Relaxed structures from a DFT study of these cases:
- tetrakis(dimethylamido)titanium adsorbed on a full inhibitor layer of (dimethylamino)trimethylsilane (bound by SiMe3(NMe2) → SiC5H14N* + ½ H2; 1.9 per nm²) on bare Ru(0001)
- the reaction Ti(NMe2)4 → Ti(NMe2)3* + NMe2* (Ti(NMe2)4 = tetrakis(dimethylamido)titanium) at a full inhibitor layer of (dimethylamino)trimethylsilane (bound by SiMe3(NMe2) → SiC5H14N* + ½ H2; 1.9 per nm²) on bare Ru(0001)
- the reaction Ti(NMe2)4 → C8H23N4Ti* + H* (by C-H scission; Ti(NMe2)4 = tetrakis(dimethylamido)titanium) at a full inhibitor layer of (dimethylamino)trimethylsilane (bound by SiMe3(NMe2) → SiC5H14N* + ½ H2; 1.9 per nm²) on bare Ru(0001)
- the reaction [C5H14NSi]* + Ti(NMe2)4 → NMe2* + [C5H14NSi]Ti(NMe2)3* (Ti(NMe2)4 = tetrakis(dimethylamido)titanium) at a full inhibitor layer of (dimethylamino)trimethylsilane (bound by SiMe3(NMe2) → SiC5H14N* + ½ H2; 1.9 per nm²) on bare Ru(0001)
- tetrakis(dimethylamido)titanium adsorbed on a full inhibitor layer of (dimethylamino)trimethylsilane (bound by SiMe3(NMe2) → SiC5H14N* + ½ H2; 1.9 per nm²), less one molecule per cell, on bare Ru(0001)
- the reaction Ti(NMe2)4 → C8H23N4Ti* + H* (by C-H scission; Ti(NMe2)4 = tetrakis(dimethylamido)titanium) at a full inhibitor layer of (dimethylamino)trimethylsilane (bound by SiMe3(NMe2) → SiC5H14N* + ½ H2; 1.9 per nm²), less one molecule per cell, on bare Ru(0001)

They can include metastable forms and reference structures, such as a clean host or a free molecule. Learned potentials proposed many of the starting structures, and made any amorphous part.

A slab (C18H52N6Ru100Si2Ti), relaxed in r2SCAN+rVV10 with the first 50 atoms held:
179
Lattice="13.485 0 0 -6.7425 11.6784 0 0 0 27.5" pbc="T T F"
Ru 0 1.557 6
Ru 2.697 1.557 6
Ru 5.394 1.557 6
Ru 8.091 1.557 6
Ru 10.788 1.557 6
Ru -1.349 3.893 6
Ru 1.348 3.893 6
Ru 4.045 3.893 6
Ru 6.742 3.893 6
Ru 9.439 3.893 6
Ru -2.697 6.229 6
Ru 0 6.229 6
Ru 2.697 6.229 6
Ru 5.394 6.229 6
Ru 8.091 6.229 6
Ru -4.046 8.564 6
Ru -1.349 8.564 6
Ru 1.348 8.564 6
Ru 4.045 8.564 6
Ru 6.742 8.564 6
Ru -5.394 10.9 6
Ru -2.697 10.9 6
Ru 0 10.9 6
Ru 2.697 10.9 6
Ru 5.394 10.9 6
Ru 1.348 0.779 8.126
Ru 4.045 0.779 8.126
Ru 6.742 0.779 8.126
Ru 9.439 0.779 8.126
Ru 12.136 0.779 8.126
Ru 0 3.114 8.126
Ru 2.697 3.114 8.126
Ru 5.394 3.114 8.126
Ru 8.091 3.114 8.126
Ru 10.788 3.114 8.126
Ru -1.349 5.45 8.126
Ru 1.348 5.45 8.126
Ru 4.045 5.45 8.126
Ru 6.742 5.45 8.126
Ru 9.439 5.45 8.126
Ru -2.697 7.786 8.126
Ru 0 7.786 8.126
Ru 2.697 7.786 8.126
Ru 5.394 7.786 8.126
Ru 8.091 7.786 8.126
Ru -4.046 10.121 8.126
Ru -1.349 10.121 8.126
Ru 1.348 10.121 8.126
Ru 4.045 10.121 8.126
Ru 6.742 10.121 8.126
Ru 2.689 1.565 10.236
Ru 5.388 1.55 10.231
Ru 8.087 1.558 10.236
Ru 10.792 1.554 10.239
Ru -1.335 3.895 10.247
Ru 6.731 3.892 10.225
Ru 9.445 3.899 10.243
Ru -2.696 6.228 10.247
Ru 0.005 6.23 10.239
Ru 2.693 6.237 10.248
Ru -4.055 8.557 10.237
Ru -1.341 8.569 10.249
Ru 4.054 8.562 10.249
Ru -5.402 10.91 10.25
Ru 0.006 1.571 10.254
Ru 1.338 3.889 10.257
Ru 4.054 3.894 10.254
Ru 5.403 6.236 10.254
Ru 8.08 6.234 10.261
Ru 6.74 8.548 10.277
Ru 1.349 8.583 10.272
Ru -2.693 10.889 10.257
Ru 0.007 10.885 10.257
Ru 2.693 10.89 10.258
Ru 5.393 10.895 10.254
Ru 4.01 0.779 12.288
Ru 6.744 0.795 12.276
Ru 9.475 0.795 12.267
Ru 12.112 0.756 12.274
Ru 2.695 3.136 12.295
Ru 8.133 3.089 12.263
Ru 10.769 3.125 12.272
Ru 3.991 5.447 12.264
Ru 9.496 5.435 12.265
Ru -1.358 5.477 12.276
Ru 1.367 5.481 12.277
Ru -2.667 7.765 12.271
Ru 0.01 7.765 12.299
Ru 2.676 7.787 12.285
Ru -4.045 10.137 12.263
Ru 4.049 10.14 12.29
Ru 6.712 10.133 12.278
Ru 1.33 0.777 12.361
Ru -0.031 3.14 12.396
Ru 5.38 3.157 12.408
Ru 6.803 5.398 12.399
Ru 8.143 7.761 12.429
Ru -1.369 10.128 12.368
Ru 1.354 10.185 12.417
Ru 5.346 7.799 12.473
H 5.333 1.582 13.305
H 8.107 3.076 14.427
C 5.641 3.883 14.405
N 6.798 4.757 14.446
H -4.136 9.821 14.366
C 1.159 0.653 14.502
C -1.586 10.316 14.505
H 7.034 0.816 14.639
H 8.813 0.921 14.595
H 11.083 3.238 14.567
H 2.777 3.762 14.551
H 0.461 7.483 14.644
H -2.859 7.71 14.604
N 8.503 7.892 14.593
H 7.597 9.788 14.616
N -0.285 3.237 14.703
H 4.745 4.405 14.732
H -1.043 5.21 14.748
Ti 6.807 6.753 14.739
N 5.063 7.713 14.655
H 0.302 0.023 14.779
H 3.939 5.938 14.802
H 2.956 7.366 14.776
N 1.318 10.63 14.756
H -1.871 11.342 14.777
H 2.062 0.154 14.879
H 11.807 1.637 14.854
H 8.86 4.602 14.919
H 0.718 5.095 14.883
H 9.759 6.22 14.928
C -4.961 9.304 14.904
H -2.39 9.679 14.876
H 5.238 9.825 14.876
H 3.396 10.758 14.914
C 7.961 0.39 15.047
C 7.937 4.03 14.983
C 11.887 2.7 15.103
H 5.784 3.024 15.072
C -3.755 7.293 15.108
H 2.731 9.137 15.143
C -0.22 4.626 15.187
C 3.911 6.971 15.155
Si 1.024 2.218 15.43
C 2.575 10.186 15.358
C 2.588 3.219 15.492
C 5.339 8.908 15.467
Si -0.12 9.806 15.467
C 0.179 7.969 15.589
H 3.437 2.552 15.659
H -0.741 7.493 15.94
H 6.362 8.891 15.858
H 7.748 3.75 16.028
H -4.763 9.506 15.971
H 7.983 0.578 16.13
H 11.715 2.838 16.18
H -3.651 7.485 16.186
H 2.569 3.963 16.295
H -0.315 4.672 16.284
H 3.892 6.964 16.253
H 0.964 7.745 16.32
H 4.691 8.947 16.344
H 2.584 10.347 16.448
H 5.659 4.703 16.725
N 6.846 6.449 16.707
C 0.544 1.884 17.223
H 7.954 8.171 17.218
H -0.301 1.199 17.312
C -0.283 10.378 17.26
H -0.599 11.42 17.344
C 6.14 5.4 17.41
H 1.398 1.412 17.72
C 7.398 7.359 17.684
H -1.058 9.769 17.736
H 0.308 2.791 17.787
H 0.629 10.248 17.85
H 6.814 4.825 18.068
H 5.355 5.814 18.065
H 6.615 7.814 18.316
H 8.089 6.84 18.369

A slab (C18H52N6Ru100Si2Ti), relaxed in r2SCAN+rVV10 with the first 50 atoms held:
179
Lattice="13.485 0 0 -6.7425 11.6784 0 0 0 27.5" pbc="T T F"
Ru 0 1.557 6
Ru 2.697 1.557 6
Ru 5.394 1.557 6
Ru 8.091 1.557 6
Ru 10.788 1.557 6
Ru -1.349 3.893 6
Ru 1.348 3.893 6
Ru 4.045 3.893 6
Ru 6.742 3.893 6
Ru 9.439 3.893 6
Ru -2.697 6.229 6
Ru 0 6.229 6
Ru 2.697 6.229 6
Ru 5.394 6.229 6
Ru 8.091 6.229 6
Ru -4.046 8.564 6
Ru -1.349 8.564 6
Ru 1.348 8.564 6
Ru 4.045 8.564 6
Ru 6.742 8.564 6
Ru -5.394 10.9 6
Ru -2.697 10.9 6
Ru 0 10.9 6
Ru 2.697 10.9 6
Ru 5.394 10.9 6
Ru 1.348 0.779 8.126
Ru 4.045 0.779 8.126
Ru 6.742 0.779 8.126
Ru 9.439 0.779 8.126
Ru 12.136 0.779 8.126
Ru 0 3.114 8.126
Ru 2.697 3.114 8.126
Ru 5.394 3.114 8.126
Ru 8.091 3.114 8.126
Ru 10.788 3.114 8.126
Ru -1.349 5.45 8.126
Ru 1.348 5.45 8.126
Ru 4.045 5.45 8.126
Ru 6.742 5.45 8.126
Ru 9.439 5.45 8.126
Ru -2.697 7.786 8.126
Ru 0 7.786 8.126
Ru 2.697 7.786 8.126
Ru 5.394 7.786 8.126
Ru 8.091 7.786 8.126
Ru -4.046 10.121 8.126
Ru -1.349 10.121 8.126
Ru 1.348 10.121 8.126
Ru 4.045 10.121 8.126
Ru 6.742 10.121 8.126
Ru 5.398 1.546 10.242
Ru 2.695 1.575 10.223
Ru 10.792 1.56 10.237
Ru -1.348 3.887 10.247
Ru 4.043 3.889 10.239
Ru 6.744 3.897 10.224
Ru 0.006 6.222 10.246
Ru -4.052 8.561 10.238
Ru 4.051 8.559 10.241
Ru -5.403 10.886 10.249
Ru 0.019 10.891 10.218
Ru 2.689 10.892 10.245
Ru 5.392 10.9 10.246
Ru -0.005 1.566 10.253
Ru 8.084 1.558 10.26
Ru 1.338 3.894 10.257
Ru 9.439 3.897 10.253
Ru -2.697 6.231 10.251
Ru 2.695 6.233 10.259
Ru 5.402 6.244 10.252
Ru 8.091 6.247 10.26
Ru 6.742 8.55 10.269
Ru -1.349 8.565 10.255
Ru 1.355 8.571 10.255
Ru -2.702 10.9 10.261
Ru 1.363 0.762 12.303
Ru 3.996 0.786 12.314
Ru 9.468 0.802 12.287
Ru 12.118 0.751 12.279
Ru 2.653 3.087 12.343
Ru 8.122 3.105 12.287
Ru 10.744 3.117 12.281
Ru 5.374 3.194 12.336
Ru 4.018 5.403 12.3
Ru 9.479 5.426 12.275
Ru -1.355 5.468 12.284
Ru 1.359 5.483 12.293
Ru 0.001 7.736 12.295
Ru -2.656 7.779 12.278
Ru 2.665 7.799 12.298
Ru -4.025 10.123 12.282
Ru -1.345 10.112 12.316
Ru 4.001 10.15 12.273
Ru 6.739 10.155 12.274
Ru 6.786 0.752 12.362
Ru -0.056 3.132 12.387
Ru 6.792 5.437 12.364
Ru 5.349 7.85 12.432
Ru 1.351 10.109 12.39
Ru 8.156 7.801 12.473
H 5.445 1.626 13.273
C 0.107 10.738 13.996
C 2.378 1.848 14.104
H -1.023 10.424 14.127
H 6.811 0.197 14.216
H 1.658 0.941 14.188
C 5.214 4.302 14.167
H 4.379 5.066 14.229
N 6.479 4.964 14.438
H 7.559 3.134 14.522
H -3.78 9.659 14.547
H 6.152 10.047 14.549
H 3.306 1.435 14.551
N 8.544 7.889 14.64
N 5.135 8.179 14.56
H 11.426 2.039 14.7
N -0.221 3.078 14.718
Ti 6.722 6.963 14.72
H 12.854 0.991 14.791
H 9.542 6.019 14.751
H -2.874 7.416 14.761
H 3.042 8.198 14.807
H -1.9 4.34 14.865
H -0.348 5.193 14.915
H 2.037 5.313 14.94
H 4.41 10.142 14.851
H 9.049 0.565 14.951
H 4.943 3.579 14.952
H 3.796 6.61 15.044
C 5.316 9.544 15.049
H -5.488 9.922 14.967
C -1.06 1.938 15.142
C 7.399 4.059 15.116
C -3.849 7.043 15.125
C -4.649 9.245 15.107
C -0.874 4.297 15.248
C 3.925 7.674 15.21
Si 1.473 2.91 15.337
H 8.366 4.526 15.284
H 0.967 7.711 15.301
H -0.745 8.048 15.499
Si 0.507 10.13 15.736
C 2.104 4.606 15.773
C 0.25 8.289 15.888
C 9.297 0.26 15.974
H 10.387 0.318 16.075
H 6.981 3.747 16.081
H 3.15 4.541 16.081
H 5.495 9.546 16.136
H 12.323 1.902 16.235
H -3.83 7.031 16.225
H -4.35 9.247 16.164
N 2.11 10.582 16.229
H -0.91 4.28 16.349
H 3.968 7.863 16.291
H 1.538 5.006 16.619
H -1.785 10.699 16.554
H 8.864 0.998 16.673
H 5.322 5.093 16.662
N 6.602 6.768 16.685
H 6.056 0.381 16.783
C -0.766 10.969 16.846
H 1.105 0.934 16.852
H 0.288 7.956 16.93
C 1.423 1.973 16.97
H 7.658 8.519 17.196
H 2.434 1.959 17.389
C 5.771 5.797 17.362
C 2.555 10.116 17.53
H 3.65 10.142 17.586
H 0.773 2.446 17.711
C 7.087 7.718 17.661
H 2.239 9.086 17.701
H 4.949 6.283 17.913
H -0.636 10.688 17.895
H 6.345 5.219 18.105
H 6.258 8.185 18.22
H 7.733 7.235 18.412
H 2.173 10.733 18.361

A slab (C10H28N2Ru100Si2), relaxed in r2SCAN+rVV10 with the first 50 atoms held:
142
Lattice="13.485 0 0 -6.7425 11.6784 0 0 0 25" pbc="T T F"
Ru 0 1.557 6
Ru 2.697 1.557 6
Ru 5.394 1.557 6
Ru 8.091 1.557 6
Ru 10.788 1.557 6
Ru -1.349 3.893 6
Ru 1.348 3.893 6
Ru 4.045 3.893 6
Ru 6.742 3.893 6
Ru 9.439 3.893 6
Ru -2.697 6.229 6
Ru 0 6.229 6
Ru 2.697 6.229 6
Ru 5.394 6.229 6
Ru 8.091 6.229 6
Ru -4.046 8.564 6
Ru -1.349 8.564 6
Ru 1.348 8.564 6
Ru 4.045 8.564 6
Ru 6.742 8.564 6
Ru -5.394 10.9 6
Ru -2.697 10.9 6
Ru 0 10.9 6
Ru 2.697 10.9 6
Ru 5.394 10.9 6
Ru 1.348 0.779 8.126
Ru 4.045 0.779 8.126
Ru 6.742 0.779 8.126
Ru 9.439 0.779 8.126
Ru 12.136 0.779 8.126
Ru 0 3.114 8.126
Ru 2.697 3.114 8.126
Ru 5.394 3.114 8.126
Ru 8.091 3.114 8.126
Ru 10.788 3.114 8.126
Ru -1.349 5.45 8.126
Ru 1.348 5.45 8.126
Ru 4.045 5.45 8.126
Ru 6.742 5.45 8.126
Ru 9.439 5.45 8.126
Ru -2.697 7.786 8.126
Ru 0 7.786 8.126
Ru 2.697 7.786 8.126
Ru 5.394 7.786 8.126
Ru 8.091 7.786 8.126
Ru -4.046 10.121 8.126
Ru -1.349 10.121 8.126
Ru 1.348 10.121 8.126
Ru 4.045 10.121 8.126
Ru 6.742 10.121 8.126
Ru 2.696 1.567 10.219
Ru 10.79 1.561 10.248
Ru 4.046 3.894 10.246
Ru 6.742 3.897 10.247
Ru 8.089 6.23 10.25
Ru -4.048 8.563 10.249
Ru 1.353 8.571 10.247
Ru 4.046 8.566 10.245
Ru -5.4 10.89 10.249
Ru 0.014 10.89 10.228
Ru 2.692 10.893 10.243
Ru -0.006 1.564 10.264
Ru 5.399 1.559 10.262
Ru 8.088 1.558 10.261
Ru -1.349 3.891 10.257
Ru 1.344 3.895 10.253
Ru 9.437 3.893 10.259
Ru -2.697 6.23 10.262
Ru -0.001 6.225 10.251
Ru 2.698 6.232 10.251
Ru 5.395 6.23 10.255
Ru -1.353 8.567 10.257
Ru 6.739 8.563 10.255
Ru -2.699 10.9 10.258
Ru 5.389 10.897 10.262
Ru 12.119 0.75 12.292
Ru 1.354 0.758 12.305
Ru 4.015 0.808 12.313
Ru 6.751 0.783 12.336
Ru 9.47 0.81 12.291
Ru 2.697 3.097 12.334
Ru 5.426 3.14 12.298
Ru 8.089 3.119 12.308
Ru 10.75 3.118 12.299
Ru 4.05 5.448 12.295
Ru -1.37 5.473 12.3
Ru 1.369 5.483 12.286
Ru 6.738 5.452 12.307
Ru 9.437 5.451 12.299
Ru -0.001 7.746 12.298
Ru -2.702 7.785 12.306
Ru 2.699 7.778 12.293
Ru 5.394 7.78 12.305
Ru 8.089 7.789 12.308
Ru -4.05 10.078 12.296
Ru -1.356 10.114 12.328
Ru 4.036 10.121 12.304
Ru 6.739 10.111 12.302
Ru -0.016 3.144 12.391
Ru 1.345 10.12 12.37
C 2.532 1.723 14.008
C 0.071 10.824 13.975
H 6.735 0.263 14.242
H 1.747 0.877 14.168
H -0.989 10.429 14.216
H 3.457 1.268 14.442
N 0.047 3.165 14.703
H 11.633 2.249 14.827
H 2.465 5.31 14.816
H -0.491 1.114 14.866
H -1.516 4.574 14.911
H 0.107 5.284 14.886
H 0.755 7.649 14.928
H 9.531 0.514 15.133
C -0.839 2.092 15.212
Si 1.776 2.918 15.241
C -0.48 4.439 15.245
H 4.347 11.369 15.183
H 4.491 9.025 15.385
N 2.69 10.1 15.361
H 3.047 8.029 15.496
Si 0.952 10.066 15.482
H 3.707 4.36 15.604
C 2.628 4.541 15.577
C 3.34 11.375 15.614
H -0.726 8.268 15.665
C 0.366 8.312 15.711
C 3.488 8.973 15.822
H -0.875 2.095 16.309
H -0.471 4.432 16.345
H 2.322 4.935 16.552
H 0.684 7.918 16.681
H 3.422 11.602 16.69
H 7.415 0.478 16.82
H 1.362 1.014 16.834
C 1.742 2.035 16.899
H 3.594 8.951 16.919
C 0.402 11.105 16.945
H -0.684 11.058 17.062
H 2.77 1.981 17.271
H 1.157 2.573 17.65
H 0.854 10.751 17.876
